Relaxed crystal structures

CaPt5As (P4/mmm), relaxed in r2SCAN:
{"group": "P4/mmm", "cell": {"a": 4.021, "c": 7.266}, "sites": [["Ca", "1a", 0, 0, 0], ["Pt", "1c", 0.5, 0.5, 0], ["Pt", "4i", 0, 0.5, 0.2905], ["As", "1d", 0.5, 0.5, 0.5]]}

Pt5AgAs (P4/mmm), relaxed in r2SCAN:
{"group": "P4/mmm", "cell": {"a": 3.95, "c": 7.254}, "sites": [["Ag", "1a", 0, 0, 0], ["Pt", "1c", 0.5, 0.5, 0], ["Pt", "4i", 0, 0.5, 0.2838], ["As", "1d", 0.5, 0.5, 0.5]]}
